Relaxed structures: P-4m2 InGaSb2(001) [zincblende (100)] on R-3m Ca2AsI(10-14)

4 cells of InGaSb2(001) on 2 of Ca2AsI(10-14), with [010] along [1-210]; the film is strained by +0.8% and −1.6% in the plane and +0.5% along its normal. The learned potential PET-MAD placed the film on the substrate, for up to three pairs of terminations. DFT then relaxed up to 6 Å on each side of the interface, with the rest of the substrate held and the rest of the film rigid, and the same atoms of each slab alone.

The interface (12 As, 24 Ca, 16 Ga, 12 I, 16 In and 32 Sb atoms), relaxed in r2SCAN+rVV10:
112
Lattice="8.7439 0 0 0 8.961 0 0 0 56" pbc="T T F"
I 2.186 2.826 7.258
I 6.558 2.826 7.258
Ca 4.368 5.431 7.293
Ca 8.74 5.431 7.293
As 2.182 7.234 7.322
As 6.554 7.234 7.322
Ca 4.366 0.179 7.57
Ca 8.738 0.179 7.57
Ca 2.181 7.485 10.232
Ca 6.553 7.485 10.232
As 4.37 0.432 10.454
As 8.742 0.432 10.454
I 0 4.909 10.499
I 4.372 4.909 10.499
Ca 2.186 2.34 10.654
Ca 6.558 2.34 10.654
Ca 0 0.659 13.341
Ca 4.372 0.659 13.341
As 2.186 2.562 13.57
As 6.558 2.562 13.57
I 2.186 7.042 13.57
I 6.558 7.042 13.57
Ca 0 4.465 13.8
Ca 4.372 4.465 13.8
Ca 2.186 2.792 16.469
Ca 6.558 2.792 16.469
I 0 0.214 16.699
I 4.372 0.214 16.699
As 0 4.695 16.699
As 4.372 4.695 16.699
Ca 2.186 6.598 16.928
Ca 6.558 6.598 16.928
Ca 0 4.938 19.608
Ca 4.372 4.912 19.603
I 2.141 2.288 19.745
I 6.601 2.288 19.744
As 2.22 6.84 19.827
As 6.523 6.84 19.827
Ca 4.371 8.771 20.037
Ca -0.001 8.639 20.073
I 4.37 4.384 22.789
I 8.743 4.414 22.79
Ca 2.328 6.971 22.76
Ca 6.414 6.971 22.761
As 4.371 0.206 22.982
Ca 2.028 1.899 22.983
Ca 6.713 1.899 22.981
As 8.742 8.747 23.01
Ga 4.372 1.49 25.209
Ga -0.001 7.411 25.167
Sb 2.444 6.711 25.922
Sb 6.299 6.71 25.923
Sb 1.948 2.191 26.027
Sb 6.797 2.191 26.026
In 2.19 4.488 27.662
In 6.554 4.486 27.663
In 2.19 8.894 27.705
In 6.557 8.894 27.705
Sb 4.371 4.449 29.416
Sb 0.001 4.452 29.409
Sb 0.001 8.909 29.437
Sb 4.373 8.926 29.441
Ga 0 2.203 30.896
Ga 4.372 2.203 30.896
Ga 0 6.684 30.896
Ga 4.372 6.684 30.896
Sb 2.186 2.203 32.409
Sb 6.558 2.203 32.409
Sb 2.186 6.684 32.409
Sb 6.558 6.684 32.409
In 2.186 4.444 34.099
In 6.558 4.444 34.099
In 2.186 8.924 34.099
In 6.558 8.924 34.099
Sb 0 4.444 35.842
Sb 4.372 4.444 35.842
Sb 0 8.924 35.842
Sb 4.372 8.924 35.842
Ga 0 2.203 37.315
Ga 4.372 2.203 37.315
Ga 0 6.684 37.315
Ga 4.372 6.684 37.315
Sb 2.186 2.203 38.829
Sb 6.558 2.203 38.829
Sb 2.186 6.684 38.829
Sb 6.558 6.684 38.829
In 2.186 4.444 40.519
In 6.558 4.444 40.519
In 2.186 8.924 40.519
In 6.558 8.924 40.519
Sb 0 4.444 42.261
Sb 4.372 4.444 42.261
Sb 0 8.924 42.261
Sb 4.372 8.924 42.261
Ga 0 2.203 43.735
Ga 4.372 2.203 43.735
Ga 0 6.684 43.735
Ga 4.372 6.684 43.735
Sb 2.184 2.209 45.233
Sb 6.56 2.206 45.235
Sb 2.188 6.686 45.235
Sb 6.556 6.69 45.233
In 6.556 4.449 46.947
In 2.184 8.93 46.947
In 2.188 4.446 46.95
In 6.56 8.927 46.95
Sb 4.373 0.231 48.765
Ga 0.001 2.205 48.761
Sb 4.377 4.182 48.767
Sb 0.001 4.711 48.765
Ga 4.373 6.686 48.761
Sb 0.005 8.663 48.767

The strained slab of P-4m2 InGaSb2(001) [zincblende (100)] alone (16 Ga, 16 In and 32 Sb atoms), relaxed in r2SCAN+rVV10:
64
Lattice="8.7439 0 0 0 8.961 0 0 0 36" pbc="T T F"
Sb 1.842 2.201 6.562
Ga 4.378 2.201 6.561
Sb 6.915 2.201 6.563
Ga 0.007 6.681 6.561
Sb 2.543 6.681 6.563
Sb 6.213 6.681 6.562
In 2.19 4.441 8.353
In 6.562 4.441 8.353
In 2.19 8.921 8.353
In 6.562 8.921 8.353
Sb 0.004 4.449 10.11
Sb 4.376 4.432 10.11
Sb 0.004 8.913 10.11
Sb 4.376 8.93 10.11
Ga 0 2.201 11.579
Ga 4.372 2.201 11.579
Ga 0 6.681 11.579
Ga 4.372 6.681 11.579
Sb 2.186 2.201 13.092
Sb 6.558 2.201 13.092
Sb 2.186 6.681 13.092
Sb 6.558 6.681 13.092
In 2.186 4.441 14.782
In 6.558 4.441 14.782
In 2.186 8.921 14.782
In 6.558 8.921 14.782
Sb 0 4.441 16.525
Sb 4.372 4.441 16.525
Sb 0 8.921 16.525
Sb 4.372 8.921 16.525
Ga 0 2.201 17.998
Ga 4.372 2.201 17.998
Ga 0 6.681 17.998
Ga 4.372 6.681 17.998
Sb 2.186 2.201 19.512
Sb 6.558 2.201 19.512
Sb 2.186 6.681 19.512
Sb 6.558 6.681 19.512
In 2.186 4.441 21.202
In 6.558 4.441 21.202
In 2.186 8.921 21.202
In 6.558 8.921 21.202
Sb 0 4.441 22.945
Sb 4.372 4.441 22.945
Sb 0 8.921 22.945
Sb 4.372 8.921 22.945
Ga 0 2.201 24.418
Ga 4.372 2.201 24.418
Ga 0 6.681 24.418
Ga 4.372 6.681 24.418
Sb 2.184 2.207 25.916
Sb 6.559 2.203 25.918
Sb 2.187 6.684 25.918
Sb 6.556 6.687 25.916
In 2.188 4.444 27.633
In 6.556 4.446 27.63
In 2.184 8.927 27.63
In 6.56 8.924 27.633
Sb 4.373 0.228 29.448
Ga 0.001 2.203 29.444
Sb 4.377 4.18 29.45
Sb 0.001 4.708 29.448
Ga 4.373 6.683 29.444
Sb 0.005 8.66 29.45

The interface (12 As, 24 Ca, 16 Ga, 12 I, 16 In and 32 Sb atoms), relaxed in r2SCAN+rVV10:
112
Lattice="8.7439 0 0 0 8.961 0 0 0 56" pbc="T T F"
I 2.186 2.826 7.346
I 6.558 2.826 7.346
Ca 4.368 5.431 7.381
Ca 8.74 5.431 7.381
As 2.182 7.234 7.41
As 6.554 7.234 7.41
Ca 4.366 0.179 7.657
Ca 8.738 0.179 7.657
Ca 2.181 7.485 10.32
Ca 6.553 7.485 10.32
As 4.37 0.432 10.542
As 8.742 0.432 10.542
I 0 4.909 10.587
I 4.372 4.909 10.587
Ca 2.186 2.34 10.741
Ca 6.558 2.34 10.741
Ca 0 0.659 13.428
Ca 4.372 0.659 13.428
As 2.186 2.562 13.658
As 6.558 2.562 13.658
I 2.186 7.042 13.658
I 6.558 7.042 13.658
Ca 0 4.465 13.888
Ca 4.372 4.465 13.888
Ca 2.186 2.792 16.556
Ca 6.558 2.792 16.556
I 0 0.214 16.786
I 4.372 0.214 16.786
As 0 4.695 16.786
As 4.372 4.695 16.786
Ca 2.186 6.598 17.016
Ca 6.558 6.598 17.016
Ca 0.002 4.936 19.698
Ca 4.374 4.911 19.692
I 2.149 2.305 19.839
I 6.597 2.306 19.838
As 2.217 6.833 19.914
As 6.53 6.833 19.914
Ca 0.002 8.653 20.119
Ca 4.374 8.76 20.094
I 4.375 4.397 22.912
I 0.003 4.457 22.913
Ca 2.324 7.005 22.85
Ca 6.427 7.005 22.851
As 4.376 0.188 23
As 0.004 8.83 23.019
Ca 2.045 1.93 23.089
Ca 6.707 1.929 23.087
In 0.005 7.487 25.389
In 4.378 1.435 25.453
Sb 2.609 6.713 26.127
Sb 6.147 6.712 26.128
Sb 1.786 2.217 26.219
Sb 6.972 2.218 26.217
Ga 2.196 4.492 27.666
Ga 6.561 4.492 27.666
Ga 2.195 8.916 27.704
Ga 6.566 8.916 27.703
Sb 4.379 4.447 29.201
Sb 0.007 4.488 29.198
Sb 0.009 8.913 29.234
Sb 4.381 8.958 29.235
In 0.007 2.221 30.902
In 4.379 2.221 30.902
In 0.007 6.702 30.902
In 4.379 6.702 30.902
Sb 2.193 2.221 32.645
Sb 6.565 2.221 32.645
Sb 2.193 6.701 32.645
Sb 6.565 6.701 32.645
Ga 2.193 4.461 34.118
Ga 6.565 4.461 34.118
Ga 2.193 8.942 34.118
Ga 6.565 8.942 34.118
Sb 0.007 4.461 35.632
Sb 4.379 4.461 35.632
Sb 0.007 8.942 35.632
Sb 4.379 8.942 35.632
In 0.007 2.221 37.322
In 4.379 2.221 37.322
In 0.007 6.702 37.322
In 4.379 6.702 37.322
Sb 2.193 2.221 39.065
Sb 6.565 2.221 39.065
Sb 2.193 6.701 39.065
Sb 6.565 6.701 39.065
Ga 2.193 4.461 40.538
Ga 6.565 4.461 40.538
Ga 2.193 8.942 40.538
Ga 6.565 8.942 40.538
Sb 0.007 4.461 42.052
Sb 4.379 4.461 42.052
Sb 0.007 8.942 42.052
Sb 4.379 8.942 42.052
In 0.007 2.221 43.741
In 4.379 2.221 43.741
In 0.007 6.702 43.741
In 4.379 6.702 43.741
Sb 2.171 2.226 45.479
Sb 6.587 2.224 45.474
Sb 2.215 6.705 45.474
Sb 6.543 6.707 45.479
Ga 2.19 4.466 46.989
Ga 6.558 4.466 46.988
Ga 2.186 8.946 46.988
Ga 6.562 8.947 46.989
Sb 4.375 0.43 48.559
Sb 4.377 4.029 48.56
Sb 0.003 4.911 48.559
Sb 0.005 8.509 48.56
In 0.008 2.229 48.691
In 4.38 6.71 48.691

The strained slab of P-4m2 InGaSb2(001) [zincblende (100)] alone (16 Ga, 16 In and 32 Sb atoms), relaxed in r2SCAN+rVV10:
64
Lattice="8.7439 0 0 0 8.961 0 0 0 35.84" pbc="T T F"
In 4.378 2.221 6.502
In 0.006 6.702 6.503
Sb 1.668 2.22 6.713
Sb 7.089 2.22 6.716
Sb 2.717 6.701 6.718
Sb 6.04 6.701 6.715
Ga 2.192 4.459 8.29
Ga 6.564 4.461 8.29
Ga 2.192 8.942 8.29
Ga 6.564 8.94 8.29
Sb 4.377 0.004 9.844
Sb 4.378 4.436 9.844
Sb 0.005 4.485 9.844
Sb 0.006 8.917 9.844
In 0.002 2.22 11.53
In 4.374 2.22 11.53
In 0.002 6.701 11.53
In 4.374 6.701 11.53
Sb 2.188 2.22 13.273
Sb 6.56 2.22 13.273
Sb 2.188 6.701 13.273
Sb 6.56 6.701 13.273
Ga 2.188 4.46 14.746
Ga 6.56 4.46 14.746
Ga 2.188 8.941 14.746
Ga 6.56 8.941 14.746
Sb 0.002 4.46 16.26
Sb 4.374 4.46 16.26
Sb 0.002 8.941 16.26
Sb 4.374 8.941 16.26
In 0.002 2.22 17.95
In 4.374 2.22 17.95
In 0.002 6.701 17.95
In 4.374 6.701 17.95
Sb 2.188 2.22 19.692
Sb 6.56 2.22 19.692
Sb 2.188 6.701 19.692
Sb 6.56 6.701 19.692
Ga 2.188 4.46 21.166
Ga 6.56 4.46 21.166
Ga 2.188 8.941 21.166
Ga 6.56 8.941 21.166
Sb 0.002 4.46 22.68
Sb 4.374 4.46 22.68
Sb 0.002 8.941 22.68
Sb 4.374 8.941 22.68
In 0.002 2.22 24.369
In 4.374 2.22 24.369
In 0.002 6.701 24.369
In 4.374 6.701 24.369
Sb 2.166 2.226 26.107
Sb 6.583 2.224 26.102
Sb 2.211 6.704 26.102
Sb 6.538 6.706 26.107
Ga 2.185 4.465 27.617
Ga 6.553 4.465 27.616
Ga 2.181 8.945 27.616
Ga 6.557 8.946 27.617
Sb 4.371 0.429 29.187
Sb 4.373 4.028 29.188
Sb 8.743 4.91 29.187
Sb 0.001 8.508 29.188
In 0.004 2.228 29.319
In 4.376 6.709 29.319
